Relaxed structures: amorphous SiO2/HfO2 with an oxide layer of 50% Ba and 50% U

Each slab has the added oxide between SiO2 below and HfO2 above. Learned potentials melted, quenched and relaxed it. DFT then relaxed only its middle, for up to 12 steps.

A slab (Ba4Hf24O112Si24U4), relaxed in r2SCAN:
168
Lattice="10.5 0 0 0 10.5 0 0 0 30" pbc="T T F"
O 7.008 1.477 5.193
O 7.602 4.289 5.226
O 7.91 9.407 5.278
O 3.692 1.853 5.393
O 3.615 4.779 5.493
O 8.846 6.849 5.451
O 2.352 7.379 5.569
O 5.194 10.15 5.597
O 0.074 8.82 5.801
Si 6.789 10.482 5.837
O 2.514 9.981 5.895
Si 7.038 2.917 5.963
Si 9.007 8.393 6.004
Si 3.836 0.393 6.147
Si 3.943 3.288 6.147
Si 7.943 5.652 6.098
Si 2.973 6.073 6.316
Si 1.629 8.667 6.289
O 6.534 6.389 6.41
O 5.534 3.272 6.503
O 8.116 2.613 7.128
O 1.665 5.462 7.067
O 4.109 6.675 7.322
O 2.869 3.189 7.377
O 8.678 5.124 7.462
O 6.96 10.434 7.458
O 8.649 8.45 7.602
O 0.127 3.354 7.681
Si 5.672 6.67 7.742
O 3.984 0.674 7.752
Si 1.584 4.051 7.845
O 1.655 8.47 7.915
Si 9.042 3.619 7.976
O 6.181 8.06 8.437
Si 7.398 9.168 8.378
O 5.913 5.393 8.71
Si 3.475 0.517 9.269
O 1.921 0.008 9.407
O 1.931 4.069 9.487
Si 1.478 8.929 9.459
O 8.882 3.408 9.566
O 7.643 9.785 9.814
O 3.634 1.991 9.895
O 4.397 9.861 9.977
O 0.024 8.592 10.102
Si 5.434 5.641 10.26
Si 3.126 3.442 10.423
O 2.5 8.153 10.446
O 4.334 4.509 10.542
O 4.817 7.126 10.502
Si 4.032 8.501 10.834
O 7.757 1.678 11.149
Si 8.865 2.909 11.108
O 6.751 5.544 11.13
Si 7.69 0.059 11.222
O 8.938 7.026 11.634
Si 9.847 8.372 11.582
O 10.174 2.076 11.675
O 9.068 9.868 11.813
O 2.792 3.127 11.993
O 8.711 4.246 12.021
O 1.953 0.667 12.248
Si 7.972 5.743 12.165
O 6.539 10.077 12.188
O 4.268 8.886 12.39
O 4.492 1.054 12.695
Si 3.059 1.76 12.835
O 0.371 8.609 12.8
Si 5.175 10.099 13.055
U 0.141 0.681 13.151
O 7.422 6.01 13.622
O 8.79 0.841 14.171
O 2.686 1.981 14.379
O 0.393 6.195 14.439
O 10.497 2.54 14.523
O 5.409 9.888 14.606
O 0.88 10.31 14.681
O 2.701 7.99 14.933
U 0.813 7.971 15.019
Ba 4.613 6.213 15.341
Si 9.214 1.937 15.366
Ba 8.726 5.623 15.644
O 8.003 2.954 15.74
O 9.491 8.244 15.656
Hf 1.703 3.136 15.787
O 2.896 4.566 15.918
Ba 3.506 10.363 16.349
Ba 7.335 9.768 16.46
O 9.587 1.011 16.619
O 0.024 3.75 16.806
O 1.789 1.762 17.227
O 1.222 9.152 17.179
O 5.844 4.68 17.337
O 0.512 6.583 17.251
O 5.28 8.268 17.267
Hf 7.201 3.187 17.602
O 6.047 1.558 17.655
Hf 0.126 1.467 18.381
Hf 0.101 4.812 18.446
O 8.624 7.629 18.413
U -0.001 8.24 18.396
O 8.567 4.92 18.517
O 8.635 2.22 18.699
O 9.699 10.143 19.009
O 2.157 4.802 19.069
Hf 4.977 4.861 19.146
O 3.819 6.627 19.062
O 4.136 10.17 19.08
O 3.954 2.975 19.17
Hf 5.231 8.239 19.19
O 6.779 9.478 19.415
Hf 5.281 1.41 19.534
O 0.394 3.132 19.581
O 6.449 3.476 19.66
O 6.336 6.449 19.785
O 0.045 6.453 19.781
O 1.605 1.03 19.923
O 1.61 8.467 19.953
Hf 8.324 6.433 20.227
Hf 2.35 2.982 20.464
U 2.299 6.265 20.532
Hf 8.233 2.892 20.588
Hf 2.776 10.021 20.598
Hf 8.248 10.131 20.569
O 6.854 1.236 20.747
O 3.955 4.833 21.034
O 8.979 8.261 21.02
O 3.869 1.316 21.111
O 9.37 1.283 21.122
O 8.94 4.731 21.11
O 4.024 8.357 21.054
O 1.412 4.796 21.401
O 2.759 3.033 22.708
O 8.009 3.022 22.709
O 2.759 6.541 22.712
O 8.009 6.525 22.712
O 2.759 10.039 22.715
O 8.008 10.021 22.714
O 0.038 3.029 22.91
O 5.288 3.03 22.904
O 0.036 6.534 22.912
O 5.288 6.533 22.906
O 0.038 10.032 22.91
O 5.288 10.03 22.908
Hf 4.173 1.28 23.193
Hf 9.424 1.279 23.196
Hf 4.176 4.781 23.19
Hf 9.426 4.779 23.195
Hf 4.171 8.282 23.197
Hf 9.422 8.281 23.199
Hf 1.513 3.032 24.297
Hf 6.761 3.025 24.294
Hf 1.511 6.535 24.299
Hf 6.759 6.525 24.297
Hf 1.509 10.034 24.302
Hf 6.758 10.025 24.299
O 0.363 1.284 24.726
O 2.806 1.288 24.67
O 5.612 1.278 24.721
O 8.053 1.273 24.667
O 0.368 4.784 24.721
O 2.809 4.785 24.663
O 5.615 4.778 24.718
O 8.058 4.769 24.667
O 0.361 8.287 24.728
O 2.804 8.286 24.672
O 5.611 8.278 24.725
O 8.053 8.27 24.673

A slab (Ba4Hf24O112Si24U4), relaxed in r2SCAN:
168
Lattice="10.5 0 0 0 10.5 0 0 0 30" pbc="T T F"
O 0.666 5.363 5.136
O 9.705 2.914 5.218
O 2.442 7.147 5.506
O 10.183 0.298 5.645
O 4.953 0.424 5.577
O 7.594 1.298 5.656
O 0.193 8.203 5.743
O 2.316 9.972 5.743
Si 9.18 1.547 5.995
Si 10.303 4.247 5.952
O 4.221 5.457 5.985
Si 0.956 6.766 5.96
O 5.508 2.968 6.112
O 6.653 5.391 6.25
O 4.506 8.368 6.205
Si 0.749 9.684 6.208
Si 6.073 1.426 6.259
Si 3.874 9.891 6.28
O 9.153 5.271 6.411
Si 3.725 6.947 6.442
Si 5.353 4.503 6.629
O 0.578 3.699 7.273
Si 7.882 5.614 7.255
O 9.308 1.839 7.593
O 0.909 6.389 7.559
O 6.154 0.969 7.825
O 0.769 9.697 7.842
O 3.804 10.355 7.844
O 7.91 7.113 7.906
O 3.369 6.848 8.038
O 5.13 4.514 8.25
Si 10.492 2.656 8.369
O 7.689 4.542 8.476
O 1.204 1.643 8.747
Si 2.011 6.292 8.745
Si 4.909 0.551 8.794
O 4.126 2.172 9.008
O 2.549 4.656 9.096
Si 1.1 0.062 9.211
Si 3.909 3.753 9.317
Si 6.385 4.508 9.575
Si 7.749 7.176 9.625
O 9.777 3.112 9.759
O 1.825 7.11 10.049
O 2.461 10.18 9.96
O 6.575 6.094 10.077
O 7.005 3.117 10.205
O 5.015 10.382 10.21
O 7.372 8.617 10.314
O 9.088 6.705 10.425
O 0.014 10.222 10.394
O 4.877 4.297 10.5
Si 8.517 3.075 10.808
Si 3.595 10.472 11.071
O 0.548 5.421 11.547
O 8.546 4.47 11.646
Si 1.499 6.729 11.582
Si 9.471 5.782 11.741
O 3.438 1.378 11.795
O 8.531 1.915 11.906
Si 7.452 9.214 11.868
Si 0.052 9.558 11.902
O 0.653 8.047 11.963
O 3.594 9.182 12.038
O 6.752 0.124 12.193
O 9.002 9.393 12.341
O 2.694 6.665 12.611
Ba 5.787 5.362 12.862
O 6.737 8.146 12.862
Si 7.336 1.458 12.993
O 6.058 2.484 13.133
O 0.954 10.165 13.101
O 9.259 6.334 13.22
O 3.832 3.982 13.596
U 3.884 2.125 13.801
U 2.677 8.598 13.777
O 4.536 7.626 14.041
O 3.641 0.072 14.272
O 8.009 1.235 14.412
Si 6.047 8.156 14.376
O 2.052 2.26 14.684
O 1.295 7.736 14.769
Hf 10 6.16 15.112
O 6.724 6.987 15.189
O 6.065 9.531 15.21
Ba 9.773 10.226 15.334
O 4.797 1.851 15.679
O 0.869 4.981 15.962
O 8.602 5.209 16.03
O 9.353 7.748 16.046
O 3.405 8.812 16.039
O 10.286 2.154 16.379
U 4.528 10.398 16.466
Ba 7.284 2.941 16.575
U 1.438 2.957 16.653
O 3.022 3.775 16.917
Hf 7.729 6.859 17.027
Ba 2.697 6.472 17.324
O 6.141 0.567 17.448
O 2.818 0.659 17.408
O 6.284 5.542 17.47
O 7.447 8.418 18.48
O 0.814 3.351 18.742
O 8.826 6.354 18.679
O 1.388 8.466 18.717
O 4.951 3.279 18.8
O 4.575 9.333 18.862
O 8.007 3.841 19.062
O 8.31 0.908 19.197
Hf 2.413 10.092 19.17
Hf 6.741 10.207 19.198
Hf 5.878 4.969 19.282
O 1.152 5.908 19.324
O 4.25 6.262 19.39
O 0.795 0.646 19.549
Hf 9.943 4.856 19.458
O 3.091 1.044 20.436
Hf 7.912 2.392 20.439
Hf 0.911 7.526 20.444
Hf 8.204 7.471 20.387
Hf 4.76 7.834 20.417
O 6.153 1.147 20.51
Hf 1.276 2.303 20.464
Hf 4.543 2.395 20.51
O 6.466 6.462 20.573
O 9.87 3.279 20.911
O 2.821 8.627 20.876
O 9.8 8.731 20.859
O 6.497 8.956 20.892
O 2.856 3.556 20.971
O 6.28 3.674 20.999
O 9.726 6.139 20.978
O 1.1 2.39 22.603
O 4.603 2.387 22.598
O 8.102 2.391 22.597
O 1.109 7.64 22.584
O 4.603 7.639 22.595
O 8.102 7.641 22.588
O 1.108 4.915 22.787
O 4.606 4.915 22.788
O 8.106 4.918 22.786
O 1.107 10.17 22.781
O 4.607 10.166 22.794
O 8.104 10.168 22.789
Hf 2.857 3.799 23.081
Hf 6.356 3.801 23.077
Hf 9.855 3.803 23.082
Hf 2.855 9.052 23.073
Hf 6.356 9.053 23.079
Hf 9.856 9.056 23.067
Hf 1.105 1.135 24.183
Hf 4.606 1.138 24.183
Hf 8.106 1.139 24.181
Hf 1.109 6.392 24.171
Hf 4.607 6.386 24.178
Hf 8.107 6.391 24.173
O 2.85 7.684 24.548
O 9.857 7.686 24.538
O 2.855 2.432 24.557
O 6.354 2.432 24.552
O 9.849 2.435 24.559
O 2.858 5.241 24.603
O 6.357 5.239 24.602
O 9.858 5.246 24.601
O 6.359 7.681 24.551
O 2.852 10.489 24.602
O 6.358 10.49 24.609
O 9.858 10.491 24.599

A slab (Ba4Hf24O112Si24U4), relaxed in r2SCAN:
168
Lattice="10.5 0 0 0 10.5 0 0 0 30" pbc="T T F"
O 9.567 7.525 5.095
O 6.724 8.22 5.074
O 1.742 6.793 5.551
O 4.538 7.1 5.595
Si 8.147 7.855 5.863
Si 5.357 8.448 6.012
Si 0.199 6.823 6.073
O 7.968 3.675 6.243
O 10.166 5.298 6.323
Si 3.17 6.574 6.323
O 4.016 9.436 6.354
O 6.979 1.038 6.536
O 5.403 3.307 6.524
O 3.407 5.007 6.574
O 8.493 9.266 6.645
O 7.877 6.436 6.707
Si 6.842 2.643 6.871
Si 8.683 5.002 6.929
O 6.141 8.973 7.369
Si 7.304 10.127 7.356
Si 4.506 4.257 7.49
O 0.11 7.643 7.475
O 3.148 7.397 7.728
Si 3.329 9.028 7.802
O 1.824 9.548 8.052
O 5.345 5.358 8.403
O 6.963 2.756 8.481
O 3.683 3.305 8.501
O 8.854 4.557 8.502
Si 0.592 8.653 8.639
O 7.638 0.006 8.883
O 9.391 1.949 9.129
O 4.172 9.455 9.118
O 10.077 9.801 9.122
Si 8.311 3.199 9.271
Si 9.048 0.422 9.586
Si 5.106 5.812 9.939
O 4.273 7.16 10.044
O 0.779 7.779 10.02
Si 3.87 3.168 10.107
Si 4.683 8.66 10.428
O 6.599 6.061 10.521
O 2.45 2.571 10.571
O 5.196 2.41 10.685
O 4.127 4.705 10.657
O 7.769 3.344 10.798
O 6.275 8.614 10.842
O 8.792 7.594 10.955
O 9.054 0.427 11.189
Si 7.226 7.344 11.299
Si 10.371 7.727 11.38
Si 6.441 2.882 11.685
O 3.845 9.141 11.759
Si 1.797 2.564 12.064
O 0.971 1.168 12.204
O 0.735 3.81 12.27
O 0.301 6.463 12.322
O 0.093 9.088 12.268
Si 10.14 0.198 12.38
O 5.93 4.216 12.546
O 4.047 6.665 12.581
O 6.78 1.82 12.802
O 7.17 7.01 12.889
O 3.09 2.865 13.005
Si 3.973 8.208 13.105
Si 0.722 5.152 13.206
U 4.206 4.79 13.576
O 5.445 8.69 13.74
O 9.474 0.422 13.792
O 2.194 5.333 13.893
Ba 5.022 0.806 14.339
Si 6.387 7.431 14.251
O 2.958 8.499 14.323
O 10.26 4.917 14.491
Ba 8.455 2.808 14.63
O 5.214 6.414 14.817
O 4.622 3.651 14.994
Ba 10.024 9.039 15.34
O 7.471 7.753 15.384
O 3.068 1.342 15.92
O 0.303 1.089 16.115
O 7.109 4.752 16.098
O 6.925 1.217 16.243
O 2.093 6.577 16.395
U 3.534 7.905 16.439
O 4.764 9.311 16.637
U 0.42 5.165 16.654
O 9.592 6.608 16.758
O 1.743 3.761 17.018
Hf 7.422 6.366 16.984
O 9.526 3.873 17.094
O 2.101 9.312 17.12
U 1.744 1.266 17.247
O 5.569 7.063 17.436
O 8.817 10.114 17.495
Si 7.627 0.723 17.582
Ba 5.464 3.455 17.658
O 7.913 2.067 18.54
O 3.133 2.018 18.579
O 3.554 7.642 18.63
O 6.686 10.484 18.745
O 7.627 5.164 18.831
O 7.559 7.888 18.805
Hf 5.538 8.709 18.779
O 0.394 2.537 18.983
O 3.688 4.871 19.021
O 0.404 5.109 18.971
O 0.355 7.892 19.003
O 0.604 10.482 18.976
Hf 9.131 3.708 19.248
O 3.918 10.055 19.207
Hf 9.227 9.006 19.263
Hf 2.082 3.773 19.42
Hf 2.12 9.003 19.376
O 5.53 2.271 20.217
O 5.538 7.559 20.398
Hf 3.925 1.076 20.539
Hf 7.162 1.191 20.527
Hf 3.917 6.236 20.477
Hf 7.33 6.364 20.497
Hf 0.353 1.23 20.594
Hf 0.341 6.477 20.574
O 9.025 2.343 20.768
O 2.169 7.502 20.752
O 9.082 7.543 20.78
O 9.064 10.295 20.802
O 2.16 2.324 20.861
O 9.139 5.008 20.932
O 2.031 5.024 21.018
O 5.653 5.163 21.023
O 2.051 10.272 21.024
O 5.661 10.357 21.081
O 0.355 6.191 22.647
O 3.85 6.194 22.649
O 7.351 6.197 22.647
O 0.347 0.942 22.655
O 3.859 0.943 22.652
O 7.352 0.949 22.652
O 0.353 3.662 22.843
O 3.852 3.664 22.84
O 7.352 3.669 22.847
O 0.35 8.914 22.844
O 3.851 8.916 22.849
O 7.351 8.919 22.843
Hf 2.102 4.78 23.13
Hf 5.601 4.783 23.13
Hf 9.103 4.781 23.13
Hf 2.101 10.028 23.135
Hf 5.601 10.034 23.137
Hf 9.101 10.034 23.136
Hf 0.351 2.195 24.238
Hf 3.853 2.197 24.234
Hf 7.351 2.196 24.238
Hf 0.35 7.442 24.233
Hf 3.85 7.443 24.236
Hf 7.35 7.446 24.232
O 2.103 0.9 24.604
O 5.605 0.902 24.612
O 9.099 0.901 24.613
O 2.102 6.147 24.605
O 5.6 6.151 24.604
O 9.103 6.15 24.601
O 2.102 3.342 24.66
O 5.599 3.345 24.659
O 9.102 3.344 24.661
O 2.098 8.59 24.663
O 5.601 8.592 24.662
O 9.099 8.591 24.66

A slab (Ba4Hf24O112Si24U4), relaxed in r2SCAN:
168
Lattice="10.5 0 0 0 10.5 0 0 0 30" pbc="T T F"
O 8.241 4.316 5.083
O 5.349 4.508 5.216
O 0.232 5.026 5.202
O 10.277 2.437 5.605
O 2.716 5.594 5.616
O 0.695 7.567 5.673
Si 9.689 3.949 5.789
Si 6.854 4.629 5.898
O 0.072 10.287 5.851
O 8.18 1.117 6.045
Si 1.188 6.043 6.02
O 2.595 9.152 6.032
Si 3.985 4.705 6.141
O 5.634 1.477 6.265
Si 0.996 9.025 6.339
Si 9.772 1.103 6.403
O 3.477 3.138 6.38
O 6.851 6.189 6.408
O 5.046 8.304 6.844
Si 7.044 1.832 6.96
O 6.988 3.467 7.049
Si 4.295 1.884 7.077
Si 3.743 9.258 7.181
Si 5.669 6.847 7.347
O 3.729 0.395 7.394
O 9.613 4.097 7.416
O 4.532 5.652 7.392
O 0.929 5.877 7.631
O 0.747 9.041 7.95
O 9.845 1.242 8.054
O 7.288 1.22 8.456
O 4.702 2.615 8.461
Si 10.188 5.199 8.454
O 3.22 8.6 8.574
O 8.946 6.193 8.739
O 6.398 7.083 8.772
Si 8.721 0.774 9.122
Si 1.681 9.012 9.248
O 8.898 9.654 9.254
O 0.264 4.392 9.692
Si 7.677 6.543 9.664
O 2.882 3.902 9.882
Si 4.201 2.946 9.966
O 1.893 10.4 10.04
O 0.587 8.164 10.184
Si 9.526 8.7 10.428
O 7.223 5.291 10.544
O 8.908 1.353 10.61
O 3.764 1.542 10.705
Si 1.452 3.898 10.664
O 8.318 7.647 10.668
O 5.39 3.592 10.826
O 1.248 2.327 11.066
Si 2.245 1.036 11.19
Si 5.997 4.928 11.531
O 4.947 6.183 11.502
O 1.479 5 11.842
Ba 5.111 9.578 11.832
O 9.611 9.572 11.782
Si 8.744 0.486 12.006
O 9.424 4.804 12.112
O 7.237 0.252 12.357
O 2.344 0.412 12.634
O 2.931 7.779 12.641
U 3.241 5.946 12.826
O 3.665 4.174 12.917
O 9.752 1.06 13.145
O 6.441 4.735 13.08
U 10.163 4.904 13.777
O 0.842 3.048 14.075
O 9.03 6.762 14.097
Ba 0.826 9.31 14.131
O 4.624 10.128 14.263
Si 10.085 2.036 14.413
O 8.911 3.196 14.39
O 1.557 5.985 14.383
Si 5.896 4.898 14.624
O 4.576 5.906 14.647
Ba 3.306 2.308 14.766
O 5.566 3.492 15.292
O 7.117 5.567 15.526
Si 8.537 6.341 15.596
O 10.182 1.138 15.723
O 3.083 7.907 15.757
O 6.812 9.739 15.771
O 9.761 5.274 15.929
O 2.663 0.041 15.987
Ba 7.443 1.895 16.08
U 4.35 9.65 16.092
O 2.428 4.414 16.448
U 2.307 6.233 16.426
O 8.365 7.622 16.611
O 0.762 7.599 16.778
Si 7.054 8.566 16.807
O 5.061 0.948 16.893
O 5.582 7.806 16.86
O 6.889 9.137 18.361
O 1.316 5.833 18.49
O 3.922 6.097 18.539
O 1.333 9.71 18.542
O 1.179 2.571 18.615
O 9.175 2.562 18.589
O 6.447 2.703 18.559
O 4.171 9.545 18.591
O 9.37 9.596 18.622
O 6.474 5.997 18.702
O 9.331 6.046 18.74
Hf 0.07 7.862 18.665
O 3.948 2.696 18.759
Hf 0.085 0.821 18.939
Hf 5.149 1.042 18.881
Hf 10.477 4.273 18.979
Hf 5.319 7.709 18.986
Hf 5.306 4.348 19.066
O 6.759 0.716 20.108
Hf 7.859 2.533 20.123
Hf 2.59 6.05 20.139
Hf 7.99 9.502 20.126
Hf 2.639 9.575 20.091
Hf 2.524 2.587 20.177
Hf 7.911 6.083 20.172
O 1.476 7.794 20.158
O 1.452 0.817 20.444
O 1.414 4.323 20.462
O 6.727 4.281 20.495
O 6.721 7.833 20.464
O 3.954 0.81 20.566
O 9.267 0.822 20.578
O 9.24 4.258 20.599
O 3.99 4.415 20.622
O 3.963 7.796 20.579
O 9.265 7.832 20.57
O 2.841 2.567 22.272
O 8.091 2.561 22.273
O 2.84 6.062 22.272
O 8.09 6.065 22.272
O 2.839 9.561 22.271
O 8.089 9.563 22.273
O 0.121 2.562 22.468
O 5.369 2.562 22.47
O 0.119 6.058 22.469
O 5.369 6.064 22.467
O 0.117 9.561 22.469
O 5.37 9.563 22.469
Hf 4.257 0.812 22.753
Hf 9.506 0.812 22.755
Hf 4.255 4.313 22.755
Hf 9.505 4.31 22.755
Hf 4.255 7.814 22.754
Hf 9.504 7.809 22.754
Hf 1.593 2.562 23.858
Hf 6.843 2.562 23.859
Hf 1.593 6.059 23.858
Hf 6.841 6.063 23.857
Hf 1.592 9.56 23.856
Hf 6.843 9.562 23.86
O 2.889 0.814 24.224
O 8.14 0.815 24.23
O 2.889 4.315 24.231
O 8.137 4.313 24.227
O 2.89 7.812 24.229
O 8.14 7.812 24.231
O 0.448 0.812 24.281
O 5.697 0.812 24.284
O 0.446 4.31 24.285
O 5.696 4.314 24.282
O 0.448 7.81 24.279
O 5.698 7.815 24.281

A slab (Ba4Hf24O112Si24U4), relaxed in r2SCAN:
168
Lattice="10.5 0 0 0 10.5 0 0 0 30" pbc="T T F"
O 6.974 1.133 5.083
O 1.548 0.157 5.307
O 4.211 0.313 5.264
O 9.504 0.503 5.273
O 8.792 3.213 5.273
Si 8.408 1.641 5.672
O 10.424 8.464 5.801
Si 5.689 0.572 5.934
O 9.564 5.928 5.921
Si 2.854 0.858 5.979
Si 0.152 10.073 5.966
O 3.076 2.492 6.054
Si 8.686 4.574 6.218
O 7.142 5.053 6.2
O 6.045 9.573 6.428
Si 9.586 7.378 6.698
O 4.683 4.481 6.816
O 8.088 7.968 6.797
O 5.433 1.809 6.97
Si 4.251 2.934 7.116
O 8.391 1.663 7.306
Si 5.97 5.375 7.263
O 5.741 6.997 7.342
Si 6.633 8.383 7.341
O 2.651 0.529 7.589
O 0.504 2.255 7.644
O 0.215 10.229 7.602
O 9.149 4.119 7.712
Si 9.465 2.589 8.108
Si 1.196 0.878 8.223
O 10.138 7.206 8.231
O 3.826 2.789 8.655
O 6.43 4.784 8.699
O 6.766 9.087 8.783
O 1.69 1.211 9.732
O 9.158 2.372 9.66
O 8.561 5.795 9.704
Si 10.061 6.339 9.655
Si 3.068 2.157 9.935
Si 6.994 5.614 10.006
O 0.601 5.102 10.07
O 6.319 7.085 10.25
Si 6.591 8.68 10.32
O 4.202 1.316 10.672
O 2.486 3.383 10.814
O 10.269 7.298 10.945
O 8.039 9.088 10.929
O 5.483 9.549 11.08
Si 9.309 2.145 11.232
Si 1.169 4.173 11.319
O 6.815 4.854 11.409
O 9.757 0.584 11.477
Si 4.636 0.242 11.813
O 0 3.097 11.762
O 7.937 2.293 12.063
Si 8.816 9.88 12.066
Si 9.687 7.312 12.466
O 8.156 6.816 12.581
O 3.395 10.22 12.615
O 1.64 4.79 12.734
O 5.624 1.135 12.831
Si 6.933 5.713 12.831
O 9.836 8.897 12.833
O 5.433 6.394 12.921
Si 7.185 1.421 13.241
O 7.876 10.452 13.218
Ba 1.225 0.385 13.55
O 2.83 6.896 13.53
O 0.097 6.59 13.555
Si 1.557 5.947 13.927
Si 4.397 7.088 13.983
O 7.231 4.818 14.078
O 4.904 8.592 14.199
Ba 4.792 3.707 14.549
O 3.286 1.393 14.644
O 7.33 2.024 14.69
O 2.49 9.434 15.191
U 4.237 10.306 15.25
O 4.497 6.242 15.358
O 1.414 5.515 15.456
Ba 8.942 5.269 16.038
O 5.246 1.991 16.338
O 9.617 8.12 16.255
O 6.267 10.029 16.318
O 3.133 3.676 16.482
O 7.166 7.229 16.512
O 8.794 0.244 16.733
Hf 7.13 1.493 16.703
O 5.992 4.852 17.066
O 4.364 8.398 17.088
O 3.557 0.257 17.206
U 8.16 8.911 17.197
U 5.24 6.638 17.346
O 0.069 3.666 17.414
O 7.905 3.093 17.546
Hf 1.751 4.712 17.528
Ba 1.476 8.63 17.644
Hf 3.78 2.301 17.756
O 3.344 6.151 18.292
O 0.678 6.265 18.492
Hf 4.886 9.844 18.613
O 6.479 0.757 18.65
O 6.514 8.503 18.687
O 2.34 3.274 18.893
Hf 6.743 4.253 18.948
O 9.549 8.903 18.912
O 8.633 5.135 19.006
Hf 9.583 3.091 19.084
O 4.988 3.18 19.074
O 10.111 1.099 19.287
O 6.037 6.157 19.303
O 3.61 0.909 19.473
O 3.42 8.708 19.607
O 7.622 2.861 20.056
Hf 10.159 6.021 20.207
O 0.083 4.152 20.394
Hf 3.273 6.668 20.384
O 1.244 9.652 20.632
Hf 6.766 1.085 20.672
Hf 3.376 2.957 20.699
Hf 6.721 7.942 20.729
O 7.842 9.724 20.696
O 5.344 9.868 20.706
U 9.871 10.175 20.716
O 3.658 4.844 20.768
Hf 3.195 10.316 21.087
O 1.442 6.804 21.174
O 8.504 7.04 21.171
O 8.732 1.281 21.408
O 1.972 1.548 21.352
O 4.991 1.831 21.393
O 4.981 7.207 21.371
O 3.294 3.187 22.961
O 6.805 3.184 22.964
O 10.302 3.186 22.964
O 3.298 8.434 22.956
O 6.806 8.434 22.958
O 10.3 8.435 22.957
O 3.296 0.657 23.156
O 6.802 0.657 23.153
O 10.299 0.658 23.158
O 3.3 5.906 23.156
O 6.798 5.905 23.152
O 10.297 5.905 23.157
Hf 1.548 1.773 23.447
Hf 5.049 1.771 23.44
Hf 8.55 1.775 23.445
Hf 1.548 7.02 23.438
Hf 5.05 7.021 23.441
Hf 8.549 7.023 23.439
Hf 3.297 4.435 24.548
Hf 6.798 4.437 24.547
Hf 10.298 4.436 24.55
Hf 3.297 9.682 24.543
Hf 6.801 9.686 24.543
Hf 10.298 9.683 24.544
O 1.55 3.139 24.924
O 5.045 3.14 24.912
O 8.553 3.14 24.922
O 1.551 8.386 24.913
O 5.05 8.389 24.911
O 8.552 8.389 24.914
O 1.548 0.329 24.973
O 5.049 0.33 24.965
O 8.548 0.332 24.972
O 1.547 5.582 24.971
O 5.05 5.583 24.974
O 8.545 5.584 24.97
